Relaxed structures from a DFT study of these cases:
- the etch step (*Si)2SiCl2 + Cl2(g) → (*Si)SiCl3 + *SiCl (Cl2 breaking the Si-Si back bond; once the site has reacted with 1 HCl) on Si(111), with one H on each top Si atom
- the etch step Cl2(g) → Cl (on a further Si) + Cl (on a further Si), with the surface's Si-Si and Si-Si and Si-H parted (the first reaction of Cl2 near the Si-Si back bond of (*Si)2SiCl2; once the site has reacted with 1 HCl) on Si(111), with one H on each top Si atom

They can include metastable forms and reference structures, such as a clean host or a free molecule. Learned potentials proposed many of the starting structures, and made any amorphous part.

A slab (Cl4H18Si54), relaxed in r2SCAN+rVV10 with the first 27 atoms held:
76
Lattice="11.531 0 0 -5.7655 9.9861 0 0 0 25" pbc="T T F"
H 1.922 1.11 6
H 5.765 1.11 6
H 9.609 1.11 6
H 0 4.438 6
H 3.844 4.438 6
H 7.687 4.438 6
H -1.922 7.767 6
H 1.922 7.767 6
H 5.766 7.767 6
Si 1.922 1.11 7.496
Si 5.765 1.11 7.496
Si 9.609 1.11 7.496
Si 0 4.438 7.496
Si 3.844 4.438 7.496
Si 7.687 4.438 7.496
Si -1.922 7.767 7.496
Si 1.922 7.767 7.496
Si 5.766 7.767 7.496
Si 0 0 8.28
Si 3.844 0 8.28
Si 7.687 0 8.28
Si -1.922 3.329 8.28
Si 1.922 3.329 8.28
Si 5.766 3.329 8.28
Si -3.844 6.657 8.28
Si 0 6.657 8.28
Si 3.844 6.657 8.28
Si 3.86 0.041 10.649
Si 11.515 0.003 10.618
Si 5.759 3.333 10.636
Si 9.601 3.316 10.627
Si 3.841 6.646 10.636
Si -3.797 6.682 10.573
Si 1.911 9.981 10.63
Si 1.916 3.326 10.655
Si 0.039 6.647 10.652
Si 5.826 5.582 11.308
Si -3.839 8.888 11.337
Si -0.011 2.212 11.432
Si 7.673 2.212 11.42
Si -1.911 5.546 11.363
Si -0.006 8.87 11.439
Si 3.834 8.868 11.405
Si 3.835 2.261 11.518
Si 1.951 5.518 11.524
Si 5.837 5.587 13.619
Si -1.997 5.534 13.686
Si -3.902 8.825 13.651
Si 3.802 8.852 13.749
Si -0.044 2.192 13.785
Si 7.644 2.19 13.773
H 4.539 4.844 13.77
Si -0.028 8.854 13.8
Si 3.774 2.16 13.921
Si 1.833 5.513 13.932
Si 1.836 0.979 14.528
Si 9.565 1.077 14.533
Si -0.155 4.42 14.541
Si 7.651 4.416 14.495
Si -1.993 7.744 14.458
Si 5.731 7.749 14.479
Si 5.743 1.078 14.597
Si 1.902 7.764 14.592
Si 3.27 4.103 15.206
H 1.785 0.745 15.995
H 9.568 1.067 16.027
H -0.369 4.437 16.01
H 7.694 4.491 15.982
H -2.14 7.76 15.959
H 5.823 7.763 15.967
H 5.813 1.053 16.089
H 1.988 7.867 16.076
Cl 4.702 4.952 16.468
Cl 2.068 3.384 16.773
Cl -0.531 7.142 17.386
Cl 0.927 6.587 18.671

A slab (Cl4H18Si54), relaxed in r2SCAN+rVV10 with the first 27 atoms held:
76
Lattice="11.531 0 0 -5.7655 9.9861 0 0 0 25" pbc="T T F"
H 1.922 1.11 6
H 5.765 1.11 6
H 9.609 1.11 6
H 0 4.438 6
H 3.844 4.438 6
H 7.687 4.438 6
H -1.922 7.767 6
H 1.922 7.767 6
H 5.766 7.767 6
Si 1.922 1.11 7.496
Si 5.765 1.11 7.496
Si 9.609 1.11 7.496
Si 0 4.438 7.496
Si 3.844 4.438 7.496
Si 7.687 4.438 7.496
Si -1.922 7.767 7.496
Si 1.922 7.767 7.496
Si 5.766 7.767 7.496
Si 0 0 8.28
Si 3.844 0 8.28
Si 7.687 0 8.28
Si -1.922 3.329 8.28
Si 1.922 3.329 8.28
Si 5.766 3.329 8.28
Si -3.844 6.657 8.28
Si 0 6.657 8.28
Si 3.844 6.657 8.28
Si 11.516 -0.001 10.627
Si 5.756 3.333 10.636
Si 9.604 3.312 10.618
Si 0.042 6.65 10.649
Si 3.843 6.649 10.636
Si -3.8 6.687 10.573
Si 1.911 9.979 10.63
Si 3.855 0.04 10.652
Si 1.917 3.324 10.655
Si -1.911 5.544 11.337
Si 5.825 5.583 11.308
Si -0.011 2.212 11.432
Si 7.676 2.213 11.404
Si -3.838 8.887 11.363
Si -0.007 8.873 11.44
Si 3.831 8.867 11.42
Si 3.834 2.259 11.525
Si 1.954 5.518 11.517
Si 5.838 5.585 13.619
Si 7.647 2.193 13.747
Si -1.993 5.523 13.65
Si -3.895 8.816 13.686
Si -0.045 2.193 13.786
H 4.547 4.83 13.769
Si -0.032 8.861 13.801
Si 3.797 8.851 13.772
Si 3.77 2.155 13.933
Si 1.839 5.514 13.92
Si 1.828 0.981 14.542
Si 9.56 1.084 14.532
Si -0.153 4.429 14.527
Si 7.659 4.414 14.478
Si -1.978 7.716 14.458
Si 5.728 7.741 14.495
Si 5.757 1.091 14.592
Si 1.885 7.759 14.597
Si 3.269 4.104 15.207
H 1.738 0.787 16.011
H 9.551 1.092 16.027
H -0.382 4.502 15.994
H 7.716 4.485 15.966
H -2.039 7.579 15.959
H 5.814 7.741 15.983
H 5.891 1.116 16.076
H 1.901 7.832 16.09
Cl 4.721 4.918 16.467
Cl 2.044 3.426 16.774
Cl -1.749 9.275 17.382
Cl 4.282 0.842 18.649

A slab (Cl4H18Si54), relaxed in r2SCAN+rVV10 with the first 27 atoms held:
76
Lattice="11.531 0 0 -5.7655 9.9861 0 0 0 25" pbc="T T F"
H 1.922 1.11 6
H 5.765 1.11 6
H 9.609 1.11 6
H 0 4.438 6
H 3.844 4.438 6
H 7.687 4.438 6
H -1.922 7.767 6
H 1.922 7.767 6
H 5.766 7.767 6
Si 1.922 1.11 7.496
Si 5.765 1.11 7.496
Si 9.609 1.11 7.496
Si 0 4.438 7.496
Si 3.844 4.438 7.496
Si 7.687 4.438 7.496
Si -1.922 7.767 7.496
Si 1.922 7.767 7.496
Si 5.766 7.767 7.496
Si 0 0 8.28
Si 3.844 0 8.28
Si 7.687 0 8.28
Si -1.922 3.329 8.28
Si 1.922 3.329 8.28
Si 5.766 3.329 8.28
Si -3.844 6.657 8.28
Si 0 6.657 8.28
Si 3.844 6.657 8.28
Si 3.833 0.058 10.649
Si 5.761 3.33 10.649
Si 9.612 3.317 10.631
Si -3.8 6.639 10.594
Si 0.109 6.61 10.622
Si 3.761 6.591 10.639
Si 1.919 9.985 10.625
Si 5.75 9.981 10.616
Si 1.91 3.463 10.659
Si 5.782 5.574 11.329
Si -3.847 8.857 11.324
Si -0.021 8.854 11.318
Si 0.034 2.227 11.372
Si 7.685 2.212 11.425
Si -1.852 5.551 11.359
Si 3.834 8.828 11.363
Si 3.791 2.311 11.504
Si 1.92 5.571 11.763
Si -3.907 8.721 13.635
Si -0.112 8.906 13.632
Si 0.028 2.148 13.71
Si -1.852 5.525 13.699
Si 5.874 5.492 13.65
Si 3.828 8.81 13.703
Si 7.689 2.191 13.782
Si 3.736 2.112 13.954
H 4.715 4.622 14.013
Si 1.821 0.872 14.511
Si 9.621 1.049 14.497
Si 5.751 1.058 14.529
Si 7.778 4.429 14.488
Si -1.96 7.736 14.475
Si 5.715 7.661 14.489
Si -0.172 4.248 14.748
Si 1.804 8.118 14.665
Si 1.234 5.998 15.429
H 1.694 0.667 15.976
H 5.804 0.821 15.997
H 9.665 1.036 15.991
Si 3.693 3.405 15.976
H 7.841 4.538 15.973
H 5.788 7.703 15.982
H -1.989 7.801 15.966
H 1.835 8.781 16.012
H -0.755 3.923 16.088
Cl 3.356 5.573 16.096
Cl 5.451 3.431 17.028
Cl 0.428 6.385 17.316
Cl 2.263 2.871 17.351

A slab (Cl2H18Si54), relaxed in r2SCAN+rVV10 with the first 27 atoms held:
74
Lattice="11.531 0 0 -5.7655 9.9861 0 0 0 27.5" pbc="T T F"
H 1.922 1.11 6
H 5.765 1.11 6
H 9.609 1.11 6
H 0 4.438 6
H 3.844 4.438 6
H 7.687 4.438 6
H -1.922 7.767 6
H 1.922 7.767 6
H 5.766 7.767 6
Si 1.922 1.11 7.496
Si 5.765 1.11 7.496
Si 9.609 1.11 7.496
Si 0 4.438 7.496
Si 3.844 4.438 7.496
Si 7.687 4.438 7.496
Si -1.922 7.767 7.496
Si 1.922 7.767 7.496
Si 5.766 7.767 7.496
Si 0 0 8.28
Si 3.844 0 8.28
Si 7.687 0 8.28
Si -1.922 3.329 8.28
Si 1.922 3.329 8.28
Si 5.766 3.329 8.28
Si -3.844 6.657 8.28
Si 0 6.657 8.28
Si 3.844 6.657 8.28
Si 3.855 0.04 10.648
Si 11.516 0 10.626
Si 5.758 3.333 10.636
Si 9.602 3.315 10.626
Si 0.039 6.646 10.648
Si 3.843 6.648 10.636
Si -3.797 6.685 10.573
Si 1.912 9.981 10.63
Si 1.914 3.324 10.654
Si 5.827 5.583 11.306
Si -0.012 2.211 11.438
Si 7.674 2.212 11.418
Si -1.912 5.546 11.355
Si -3.839 8.886 11.355
Si -0.007 8.872 11.426
Si 3.831 8.867 11.417
Si 3.834 2.261 11.516
Si 1.952 5.517 11.515
Si 5.839 5.587 13.617
Si -1.995 5.541 13.673
Si -3.887 8.813 13.674
Si -0.044 2.193 13.795
Si 7.644 2.192 13.77
H 4.545 4.836 13.766
Si 3.799 8.85 13.769
Si -0.036 8.855 13.778
Si 3.77 2.157 13.919
Si 1.835 5.513 13.918
Si 1.836 0.976 14.533
Si 9.562 1.08 14.538
Si -0.156 4.43 14.532
Si 7.658 4.419 14.487
Si -1.974 7.735 14.49
Si 5.734 7.745 14.487
Si 5.743 1.075 14.587
Si 1.882 7.761 14.586
Si 3.271 4.105 15.197
H 1.79 0.761 16.004
H 9.559 1.078 16.033
H -0.367 4.499 16.003
H 7.702 4.494 15.975
H -2.014 7.711 15.984
H 5.821 7.746 15.975
H 5.813 1.044 16.079
H 1.891 7.838 16.079
Cl 4.713 4.934 16.462
Cl 2.058 3.408 16.769

A slab (Cl4H18Si54), relaxed in r2SCAN+rVV10 with the first 27 atoms held:
76
Lattice="11.531 0 0 -5.7655 9.9861 0 0 0 27.5" pbc="T T F"
H 1.922 1.11 6
H 5.765 1.11 6
H 9.609 1.11 6
H 0 4.438 6
H 3.844 4.438 6
H 7.687 4.438 6
H -1.922 7.767 6
H 1.922 7.767 6
H 5.766 7.767 6
Si 1.922 1.11 7.496
Si 5.765 1.11 7.496
Si 9.609 1.11 7.496
Si 0 4.438 7.496
Si 3.844 4.438 7.496
Si 7.687 4.438 7.496
Si -1.922 7.767 7.496
Si 1.922 7.767 7.496
Si 5.766 7.767 7.496
Si 0 0 8.28
Si 3.844 0 8.28
Si 7.687 0 8.28
Si -1.922 3.329 8.28
Si 1.922 3.329 8.28
Si 5.766 3.329 8.28
Si -3.844 6.657 8.28
Si 0 6.657 8.28
Si 3.844 6.657 8.28
Si 3.855 0.039 10.649
Si 11.516 0 10.626
Si 5.756 3.331 10.637
Si 9.603 3.318 10.622
Si 0.039 6.646 10.647
Si 3.842 6.648 10.636
Si -3.8 6.685 10.574
Si 1.913 9.98 10.629
Si 1.917 3.322 10.655
Si 5.824 5.581 11.309
Si -0.013 2.213 11.431
Si 7.677 2.213 11.408
Si -1.913 5.549 11.355
Si -3.839 8.886 11.358
Si -0.006 8.87 11.425
Si 3.831 8.867 11.418
Si 3.835 2.257 11.525
Si 1.952 5.516 11.515
Si 5.842 5.586 13.621
Si -1.997 5.549 13.674
Si -3.887 8.813 13.677
Si -0.047 2.196 13.785
Si 7.65 2.194 13.754
H 4.547 4.832 13.779
Si 3.8 8.849 13.77
Si -0.033 8.854 13.776
Si 3.775 2.145 13.934
Si 1.834 5.514 13.919
Si 1.825 0.977 14.532
Si 9.563 1.082 14.533
Si -0.159 4.431 14.527
Si 7.661 4.416 14.486
Si -1.973 7.742 14.496
Si 5.733 7.744 14.492
Si 5.762 1.073 14.582
Si 1.883 7.762 14.589
Si 3.285 4.11 15.187
H 1.744 0.768 16.001
H 9.558 1.087 16.028
H -0.371 4.495 15.998
H 7.704 4.484 15.974
H -2.01 7.719 15.99
H 5.819 7.744 15.98
H 5.886 1.038 16.065
H 1.889 7.838 16.081
Cl 4.711 4.921 16.475
Cl 2.036 3.43 16.772
Cl 3.785 1.376 18.038
Cl -0.785 9.901 18.729

A slab (Cl4H18Si54), relaxed in r2SCAN+rVV10 with the first 27 atoms held:
76
Lattice="11.531 0 0 -5.7655 9.9861 0 0 0 27.5" pbc="T T F"
H 1.922 1.11 6
H 5.765 1.11 6
H 9.609 1.11 6
H 0 4.438 6
H 3.844 4.438 6
H 7.687 4.438 6
H -1.922 7.767 6
H 1.922 7.767 6
H 5.766 7.767 6
Si 1.922 1.11 7.496
Si 5.765 1.11 7.496
Si 9.609 1.11 7.496
Si 0 4.438 7.496
Si 3.844 4.438 7.496
Si 7.687 4.438 7.496
Si -1.922 7.767 7.496
Si 1.922 7.767 7.496
Si 5.766 7.767 7.496
Si 0 0 8.28
Si 3.844 0 8.28
Si 7.687 0 8.28
Si -1.922 3.329 8.28
Si 1.922 3.329 8.28
Si 5.766 3.329 8.28
Si -3.844 6.657 8.28
Si 0 6.657 8.28
Si 3.844 6.657 8.28
Si 3.857 0.043 10.647
Si 11.516 0.001 10.626
Si 5.76 3.333 10.637
Si 9.6 3.313 10.627
Si 0.036 6.641 10.644
Si 3.841 6.649 10.636
Si -3.798 6.685 10.573
Si 1.914 9.981 10.629
Si 1.916 3.321 10.655
Si 5.825 5.583 11.306
Si -0.012 2.211 11.439
Si 7.673 2.211 11.425
Si -1.915 5.544 11.358
Si -3.836 8.889 11.351
Si -0.006 8.867 11.414
Si 3.832 8.868 11.419
Si 3.838 2.263 11.522
Si 1.95 5.516 11.51
Si 5.84 5.598 13.616
Si -2.005 5.539 13.678
Si -3.877 8.826 13.668
Si -0.044 2.193 13.797
Si 7.642 2.189 13.78
H 4.537 4.863 13.778
Si -0.034 8.844 13.759
Si 3.8 8.852 13.771
Si 3.784 2.163 13.931
Si 1.823 5.514 13.91
Si 1.842 0.986 14.536
Si 9.563 1.08 14.545
Si -0.163 4.429 14.534
Si 7.647 4.419 14.494
Si -1.973 7.736 14.486
Si 5.745 7.76 14.482
Si 5.747 1.053 14.583
Si 1.882 7.76 14.582
Si 3.262 4.12 15.194
H 1.79 0.758 16.005
H 9.562 1.077 16.04
H -0.356 4.494 16.007
H 7.684 4.508 15.981
H -2.007 7.722 15.98
H 5.842 7.769 15.969
H 5.814 0.965 16.068
H 1.88 7.838 16.074
Cl 4.64 5.079 16.463
Cl 2.083 3.4 16.778
Cl 6.026 2.955 18.106
Cl 7.09 1.461 18.917

A slab (Cl4H18Si54), relaxed in r2SCAN+rVV10 with the first 27 atoms held:
76
Lattice="11.531 0 0 -5.7655 9.9861 0 0 0 27.5" pbc="T T F"
H 1.922 1.11 6
H 5.765 1.11 6
H 9.609 1.11 6
H 0 4.438 6
H 3.844 4.438 6
H 7.687 4.438 6
H -1.922 7.767 6
H 1.922 7.767 6
H 5.766 7.767 6
Si 1.922 1.11 7.496
Si 5.765 1.11 7.496
Si 9.609 1.11 7.496
Si 0 4.438 7.496
Si 3.844 4.438 7.496
Si 7.687 4.438 7.496
Si -1.922 7.767 7.496
Si 1.922 7.767 7.496
Si 5.766 7.767 7.496
Si 0 0 8.28
Si 3.844 0 8.28
Si 7.687 0 8.28
Si -1.922 3.329 8.28
Si 1.922 3.329 8.28
Si 5.766 3.329 8.28
Si -3.844 6.657 8.28
Si 0 6.657 8.28
Si 3.844 6.657 8.28
Si 3.855 0.043 10.647
Si 11.512 0.002 10.623
Si 5.759 3.334 10.635
Si 9.602 3.319 10.628
Si 3.842 6.648 10.636
Si -3.796 6.683 10.575
Si 1.917 9.981 10.626
Si 1.915 3.325 10.654
Si 0.037 6.644 10.65
Si 5.826 5.583 11.308
Si -3.841 8.888 11.344
Si -0.012 2.212 11.435
Si 7.675 2.211 11.412
Si -1.914 5.548 11.376
Si -0.004 8.873 11.415
Si 3.832 8.866 11.42
Si 3.835 2.263 11.517
Si 1.952 5.517 11.518
Si 5.837 5.586 13.619
Si -2 5.539 13.705
Si -3.9 8.827 13.661
Si -0.046 2.195 13.79
Si 7.647 2.19 13.76
H 4.537 4.847 13.767
Si -0.021 8.865 13.766
Si 3.8 8.85 13.774
Si 3.774 2.162 13.92
Si 1.834 5.511 13.921
Si -1.974 7.761 14.45
Si 1.836 0.984 14.531
Si 9.562 1.082 14.539
Si -0.152 4.424 14.543
Si 7.646 4.408 14.497
Si 5.736 7.744 14.491
Si 5.746 1.08 14.584
Si 1.882 7.759 14.588
Si 3.276 4.109 15.202
H 1.787 0.756 16
H 9.558 1.089 16.034
H 7.661 4.439 15.983
H -0.345 4.461 16.014
H -2.011 7.849 15.957
H 5.834 7.753 15.977
H 5.821 1.04 16.075
H 1.88 7.842 16.08
Cl 4.711 4.952 16.462
Cl 2.071 3.401 16.773
Cl -2.154 6.345 17.53
Cl -2.29 4.923 18.963

A slab (Cl4H18Si54), relaxed in r2SCAN+rVV10 with the first 27 atoms held:
76
Lattice="11.531 0 0 -5.7655 9.9861 0 0 0 27.5" pbc="T T F"
H 1.922 1.11 6
H 5.765 1.11 6
H 9.609 1.11 6
H 0 4.438 6
H 3.844 4.438 6
H 7.687 4.438 6
H -1.922 7.767 6
H 1.922 7.767 6
H 5.766 7.767 6
Si 1.922 1.11 7.496
Si 5.765 1.11 7.496
Si 9.609 1.11 7.496
Si 0 4.438 7.496
Si 3.844 4.438 7.496
Si 7.687 4.438 7.496
Si -1.922 7.767 7.496
Si 1.922 7.767 7.496
Si 5.766 7.767 7.496
Si 0 0 8.28
Si 3.844 0 8.28
Si 7.687 0 8.28
Si -1.922 3.329 8.28
Si 1.922 3.329 8.28
Si 5.766 3.329 8.28
Si -3.844 6.657 8.28
Si 0 6.657 8.28
Si 3.844 6.657 8.28
Si 3.855 0.039 10.649
Si 11.516 0 10.626
Si 5.757 3.332 10.637
Si 9.602 3.319 10.623
Si 0.04 6.646 10.647
Si 3.842 6.649 10.636
Si -3.8 6.684 10.574
Si 1.913 9.981 10.629
Si 1.917 3.323 10.655
Si 5.824 5.581 11.31
Si -0.013 2.213 11.431
Si 7.676 2.214 11.41
Si -1.912 5.549 11.354
Si -3.839 8.886 11.357
Si -0.006 8.871 11.425
Si 3.831 8.867 11.418
Si 3.835 2.257 11.523
Si 1.953 5.517 11.515
Si 5.841 5.586 13.622
Si -1.995 5.55 13.673
Si -3.888 8.813 13.677
Si -0.047 2.197 13.784
Si 7.65 2.195 13.758
H 4.547 4.831 13.782
Si -0.032 8.855 13.778
Si 3.8 8.85 13.77
Si 3.774 2.144 13.932
Si 1.836 5.514 13.919
Si 1.825 0.977 14.53
Si 9.564 1.083 14.534
Si -0.157 4.432 14.527
Si 7.663 4.419 14.487
Si -1.972 7.742 14.497
Si 5.733 7.744 14.492
Si 5.76 1.074 14.584
Si 1.884 7.762 14.589
Si 3.286 4.108 15.187
H 1.744 0.768 15.998
H 9.561 1.086 16.029
H -0.371 4.497 15.998
H 7.71 4.492 15.974
H -2.011 7.718 15.991
H 5.818 7.744 15.98
H 5.876 1.039 16.07
H 1.892 7.836 16.081
Cl 4.712 4.913 16.478
Cl 2.035 3.427 16.77
Cl 3.759 1.361 18.044
Cl -0.839 9.855 18.718

A slab (Cl4H18Si54), relaxed in r2SCAN+rVV10 with the first 27 atoms held:
76
Lattice="11.531 0 0 -5.7655 9.9861 0 0 0 25" pbc="T T F"
H 1.922 1.11 6
H 5.765 1.11 6
H 9.609 1.11 6
H 0 4.438 6
H 3.844 4.438 6
H 7.687 4.438 6
H -1.922 7.767 6
H 1.922 7.767 6
H 5.766 7.767 6
Si 1.922 1.11 7.496
Si 5.765 1.11 7.496
Si 9.609 1.11 7.496
Si 0 4.438 7.496
Si 3.844 4.438 7.496
Si 7.687 4.438 7.496
Si -1.922 7.767 7.496
Si 1.922 7.767 7.496
Si 5.766 7.767 7.496
Si 0 0 8.28
Si 3.844 0 8.28
Si 7.687 0 8.28
Si -1.922 3.329 8.28
Si 1.922 3.329 8.28
Si 5.766 3.329 8.28
Si -3.844 6.657 8.28
Si 0 6.657 8.28
Si 3.844 6.657 8.28
Si 0 0.004 10.607
Si 3.864 0.044 10.635
Si 9.596 3.319 10.624
Si 5.779 3.361 10.634
Si 3.822 6.64 10.648
Si -3.808 6.695 10.584
Si 1.918 9.979 10.617
Si 1.932 3.333 10.668
Si 0.043 6.595 10.667
Si 5.809 5.608 11.336
Si -0.003 8.836 11.344
Si -0.006 2.214 11.398
Si 7.674 2.208 11.412
Si -1.942 5.541 11.389
Si -3.826 8.907 11.361
Si 3.849 8.875 11.374
Si 3.87 2.277 11.5
Si 1.967 5.492 11.636
Si 5.693 5.692 13.649
Si -0.057 2.223 13.735
Si -2.168 5.52 13.714
Si -0.029 8.723 13.651
Si -3.845 8.901 13.684
Si 3.832 8.894 13.701
Si 7.603 2.179 13.758
H 4.267 5.304 13.849
Si 3.88 1.971 13.885
Si 1.703 5.55 14.159
Si 5.805 0.857 14.492
Si 1.836 1.077 14.535
Si 9.557 1.111 14.503
Si -0.313 4.408 14.534
Si 7.446 4.405 14.508
Si -1.984 7.725 14.484
Si 1.912 7.847 14.517
Si 5.778 7.856 14.479
Cl 4.338 3.368 15.408
H 5.831 0.785 15.982
H 1.813 0.927 16.015
H 9.584 1.083 15.997
H -0.524 4.217 15.994
H 7.498 4.458 15.999
H -1.974 7.768 15.976
H 5.846 7.879 15.967
H 1.935 8.217 15.954
Si 2.223 5.164 16.498
Cl 3.956 6.027 17.198
Cl 0.715 6.316 17.364
Cl 1.914 3.383 17.481
